Relaxed crystal structures

U3Pt2AuGa3 (P-62m), relaxed in r2SCAN:
{"group": "P-62m", "cell": {"a": 7.154, "c": 4.118}, "sites": [["U", "3f", 0.4335, 0, 0], ["Au", "1a", 0, 0, 0], ["Pt", "2d", "1/3", "2/3", 0.5], ["Ga", "3g", 0.7555, 0, 0.5]]}
